Relaxed surfaces of PtNi2Co3 (C2)

Miller indices refer to the conventional cell with roughly a = 4.4 Å, b = 7.6 Å, c = 8.4 Å, beta = 99.8°. A slab's termination, or an adsorbate's site, needn't be the most stable one. Unless it was free, the lattice is the bulk crystal's, which may come from another functional.

A (010) slab (18 Co, 12 Ni and 6 Pt atoms, net moment 47.5 μB), relaxed in r2SCAN with the first 20 atoms held:
36
Lattice="4.4107 0 0 -1.4243 8.242 0 0 0 24.4733" pbc="T T F"
Co 2.97 1.14 5.952
Co 0.016 7.102 5.952
Co -0.005 3.177 6.079
Co 2.991 5.065 6.079
Pt 0.79 1.061 7.059
Pt 2.196 7.181 7.059
Ni 2.231 3.126 7.181
Ni 0.756 5.117 7.181
Ni 2.967 1.074 8.446
Ni 0.019 7.168 8.446
Co 0.018 3.137 8.502
Co 2.969 5.105 8.502
Co 0.78 1.137 9.677
Co 2.214 3.154 9.702
Co 0.773 5.088 9.702
Co 2.206 7.105 9.677
Pt 3.005 1.07 10.973
Ni 0.031 3.152 11.009
Ni 2.955 5.09 11.009
Pt -0.019 7.172 10.973
Ni 0.776 1.093 12.288
Co 2.206 3.138 12.272
Co 0.781 5.104 12.272
Ni 2.211 7.15 12.288
Co 2.98 1.132 13.496
Co 0.026 3.143 13.475
Co 2.961 5.099 13.475
Co 0.006 7.11 13.496
Ni 2.224 3.137 14.806
Ni 0.762 5.105 14.806
Pt 0.8 1.046 14.884
Pt 2.186 7.196 14.884
Co -0.03 3.154 15.892
Co 3.016 5.088 15.892
Ni 2.982 1.147 16.016
Ni 0.004 7.095 16.016

A (010) slab with O added as an adsorbate (36 Co, 24 Ni, 1 O and 12 Pt atoms, net moment 94.6 μB), relaxed in r2SCAN with the first 40 atoms held:
73
Lattice="2.9865 8.242 0 -8.8215 0 0 0 0 24.4733" pbc="T T F"
Ni -5.842 1.14 5.96
Ni -1.431 1.14 5.96
Ni -4.404 7.102 5.96
Ni 0.007 7.102 5.96
Co -4.442 3.151 6.074
Co -0.031 3.151 6.074
Co -5.804 5.091 6.074
Co -1.393 5.091 6.074
Pt -8.024 1.048 7.1
Pt -3.613 1.048 7.1
Pt -2.222 7.194 7.1
Pt 2.189 7.194 7.1
Ni -6.598 3.137 7.156
Ni -2.187 3.137 7.156
Ni -3.648 5.105 7.156
Ni 0.763 5.105 7.156
Co -5.843 1.129 8.48
Co -1.433 1.129 8.48
Co -4.389 3.142 8.49
Co 0.022 3.142 8.49
Co -5.857 5.1 8.49
Co -1.446 5.1 8.49
Co -4.402 7.113 8.48
Co 0.008 7.113 8.48
Ni -8.05 1.109 9.707
Ni -3.639 1.109 9.707
Co -6.619 3.144 9.677
Co -2.209 3.144 9.677
Co -3.626 5.098 9.677
Co 0.784 5.098 9.677
Ni -2.196 7.133 9.707
Ni 2.215 7.133 9.707
Pt -5.816 1.07 11.001
Pt -1.405 1.07 11.001
Ni -4.379 3.152 10.965
Ni 0.031 3.152 10.965
Ni -5.866 5.09 10.965
Ni -1.456 5.09 10.965
Pt -4.43 7.172 11.001
Pt -0.019 7.172 11.001
Co -2.189 3.155 12.238
Co -3.618 5.096 12.227
Co 0.763 5.085 12.171
Co -8.041 1.129 12.324
Co -3.628 1.13 12.319
Co -6.609 3.151 12.257
Co -2.202 7.113 12.332
Co 2.205 7.116 12.332
Co -5.779 5.126 13.416
Ni -1.427 1.099 13.518
Co -4.393 3.099 13.467
Co 0.02 3.144 13.467
Co -1.413 5.11 13.5
Ni -4.407 7.233 13.544
Ni 0.01 7.165 13.535
Ni -5.843 1.058 13.551
Ni 0.934 5.12 14.516
Ni -2.184 3.134 14.712
Ni -3.689 5.135 14.696
Ni -6.532 3.139 14.782
Pt -2.186 7.148 14.949
Pt -3.572 0.999 14.958
Pt -8.033 1.17 14.973
Pt 2.144 7.286 14.972
Co -5.769 5.13 15.829
Co -4.336 3.21 15.888
Co 0.028 3.425 15.949
Co -5.817 1.151 16.01
Co -1.406 1.322 16.049
Co -4.403 7.151 16.001
Co 0.001 6.599 16.081
Co -1.911 4.925 16.188
O -0.268 4.975 17.033

A (010) slab with O added as an adsorbate (36 Co, 24 Ni, 1 O and 12 Pt atoms, net moment 94.3 μB), relaxed in r2SCAN with the first 40 atoms held:
73
Lattice="2.9865 8.242 0 -8.8215 0 0 0 0 24.4733" pbc="T T F"
Co -5.851 1.14 5.952
Co -1.441 1.14 5.952
Co -4.394 7.102 5.952
Co 0.016 7.102 5.952
Co -4.416 3.177 6.079
Co -0.005 3.177 6.079
Co -5.83 5.065 6.079
Co -1.419 5.065 6.079
Pt -8.031 1.061 7.059
Pt -3.621 1.061 7.059
Pt -2.214 7.181 7.059
Pt 2.196 7.181 7.059
Ni -6.591 3.126 7.181
Ni -2.18 3.126 7.181
Ni -3.655 5.117 7.181
Ni 0.756 5.117 7.181
Ni -5.854 1.074 8.446
Ni -1.444 1.074 8.446
Ni -4.391 7.168 8.446
Ni 0.019 7.168 8.446
Co -4.393 3.137 8.502
Co 0.018 3.137 8.502
Co -5.853 5.105 8.502
Co -1.442 5.105 8.502
Co -8.041 1.137 9.677
Co -3.631 1.137 9.677
Co -6.608 3.154 9.702
Co -2.197 3.154 9.702
Co -3.638 5.088 9.702
Co 0.773 5.088 9.702
Co -2.204 7.105 9.677
Co 2.206 7.105 9.677
Pt -5.816 1.07 10.973
Pt -1.405 1.07 10.973
Ni -4.379 3.152 11.009
Ni 0.031 3.152 11.009
Ni -5.866 5.09 11.009
Ni -1.456 5.09 11.009
Pt -4.43 7.172 10.973
Pt -0.019 7.172 10.973
Ni -8.047 1.091 12.295
Ni -3.639 1.092 12.285
Co -6.615 3.138 12.269
Co -2.207 3.14 12.26
Co -3.63 5.104 12.269
Co 0.782 5.103 12.26
Ni 2.214 7.15 12.285
Ni -2.199 7.151 12.295
Co -5.852 1.131 13.502
Co -1.439 1.136 13.494
Co -4.383 3.145 13.476
Co 0.018 3.147 13.49
Co -5.863 5.097 13.476
Co -1.443 5.096 13.49
Co -4.394 7.112 13.502
Co 0.015 7.107 13.494
Ni -2.191 3.134 14.735
Ni 0.766 5.109 14.735
Ni -6.602 3.14 14.809
Ni -3.645 5.102 14.809
Pt -3.623 1.04 14.877
Pt -8.046 1.09 14.893
Pt -2.2 7.153 14.893
Pt 2.199 7.202 14.877
Co -4.448 3.145 15.882
Co -5.797 5.098 15.883
Ni -5.854 1.115 16.002
Ni -1.447 1.152 15.997
Co -0.021 3.158 16.037
Co -1.404 5.086 16.037
Ni -4.392 7.127 16.003
Ni 0.023 7.09 15.997
O -0.714 4.121 17.356

A (010) slab with O added as an adsorbate (36 Co, 24 Ni, 1 O and 12 Pt atoms, net moment 94.4 μB), relaxed in r2SCAN with the first 40 atoms held:
73
Lattice="2.9865 8.242 0 -8.8215 0 0 0 0 24.4733" pbc="T T F"
Co -5.851 1.14 5.952
Co -1.441 1.14 5.952
Co -4.394 7.102 5.952
Co 0.016 7.102 5.952
Co -4.416 3.177 6.079
Co -0.005 3.177 6.079
Co -5.83 5.065 6.079
Co -1.419 5.065 6.079
Pt -8.031 1.061 7.059
Pt -3.621 1.061 7.059
Pt -2.214 7.181 7.059
Pt 2.196 7.181 7.059
Ni -6.591 3.126 7.181
Ni -2.18 3.126 7.181
Ni -3.655 5.117 7.181
Ni 0.756 5.117 7.181
Ni -5.854 1.074 8.446
Ni -1.444 1.074 8.446
Ni -4.391 7.168 8.446
Ni 0.019 7.168 8.446
Co -4.393 3.137 8.502
Co 0.018 3.137 8.502
Co -5.853 5.105 8.502
Co -1.442 5.105 8.502
Co -8.041 1.137 9.677
Co -3.631 1.137 9.677
Co -6.608 3.154 9.702
Co -2.197 3.154 9.702
Co -3.638 5.088 9.702
Co 0.773 5.088 9.702
Co -2.204 7.105 9.677
Co 2.206 7.105 9.677
Pt -5.816 1.07 10.973
Pt -1.405 1.07 10.973
Ni -4.379 3.152 11.009
Ni 0.031 3.152 11.009
Ni -5.866 5.09 11.009
Ni -1.456 5.09 11.009
Pt -4.43 7.172 10.973
Pt -0.019 7.172 10.973
Co 0.778 5.101 12.231
Ni -8.044 1.091 12.311
Ni -3.631 1.084 12.309
Co -6.613 3.138 12.271
Co -2.204 3.139 12.256
Co -3.63 5.098 12.256
Ni -2.201 7.139 12.281
Ni 2.208 7.162 12.298
Co -5.853 5.117 13.445
Co -5.817 1.112 13.515
Co -1.429 1.153 13.503
Co -4.39 3.122 13.474
Co 0.03 3.151 13.484
Co -1.435 5.087 13.491
Co 0.01 7.106 13.509
Co -4.415 7.153 13.508
Ni 0.851 5.126 14.633
Ni -3.711 5.118 14.733
Ni -2.207 3.139 14.75
Ni -6.556 3.154 14.804
Pt -2.21 7.156 14.843
Pt -8.024 1.14 14.941
Pt 2.173 7.266 14.899
Pt -3.552 0.958 14.959
Co -4.396 3.15 15.88
Co -0.022 3.336 15.925
Co -5.766 5.13 15.873
Ni -5.816 1.122 15.998
Ni -1.386 1.267 16.035
Ni -4.384 7.144 15.998
Ni -0.034 6.825 16.077
Co -1.847 5.014 16.162
O -0.117 5.032 16.803

A (010) slab (36 Co, 24 Ni and 12 Pt atoms, net moment 94.4 μB), relaxed in r2SCAN with the first 40 atoms held:
72
Lattice="2.9865 8.242 0 -8.8215 0 0 0 0 24.4733" pbc="T T F"
Ni -5.842 1.14 5.96
Ni -1.431 1.14 5.96
Ni -4.404 7.102 5.96
Ni 0.007 7.102 5.96
Co -4.442 3.151 6.074
Co -0.031 3.151 6.074
Co -5.804 5.091 6.074
Co -1.393 5.091 6.074
Pt -8.024 1.048 7.1
Pt -3.613 1.048 7.1
Pt -2.222 7.194 7.1
Pt 2.189 7.194 7.1
Ni -6.598 3.137 7.156
Ni -2.187 3.137 7.156
Ni -3.648 5.105 7.156
Ni 0.763 5.105 7.156
Co -5.843 1.129 8.48
Co -1.433 1.129 8.48
Co -4.389 3.142 8.49
Co 0.022 3.142 8.49
Co -5.857 5.1 8.49
Co -1.446 5.1 8.49
Co -4.402 7.113 8.48
Co 0.008 7.113 8.48
Ni -8.05 1.109 9.707
Ni -3.639 1.109 9.707
Co -6.619 3.144 9.677
Co -2.209 3.144 9.677
Co -3.626 5.098 9.677
Co 0.784 5.098 9.677
Ni -2.196 7.133 9.707
Ni 2.215 7.133 9.707
Pt -5.816 1.07 11.001
Pt -1.405 1.07 11.001
Ni -4.379 3.152 10.965
Ni 0.031 3.152 10.965
Ni -5.866 5.09 10.965
Ni -1.456 5.09 10.965
Pt -4.43 7.172 11.001
Pt -0.019 7.172 11.001
Co -6.61 3.149 12.247
Co -2.199 3.149 12.247
Co -3.634 5.093 12.249
Co 0.778 5.093 12.247
Co -8.044 1.131 12.309
Co -3.634 1.132 12.309
Co -2.202 7.109 12.308
Co 2.209 7.11 12.309
Ni -5.851 1.076 13.529
Ni -1.441 1.079 13.529
Co -4.39 3.142 13.465
Co 0.021 3.141 13.465
Co -5.852 5.103 13.465
Co -1.443 5.102 13.466
Ni -4.39 7.166 13.53
Ni 0.018 7.165 13.53
Ni -6.592 3.129 14.784
Ni -2.181 3.13 14.784
Ni -3.651 5.12 14.784
Ni 0.759 5.12 14.783
Pt -8.027 1.062 14.917
Pt -3.616 1.062 14.917
Pt -2.213 7.184 14.919
Pt 2.197 7.186 14.916
Co -4.417 3.18 15.888
Co -0.007 3.181 15.886
Co -5.831 5.067 15.888
Co -1.417 5.065 15.888
Co -5.847 1.146 16.025
Co -1.435 1.149 16.026
Co -4.394 7.102 16.023
Co 0.018 7.099 16.023
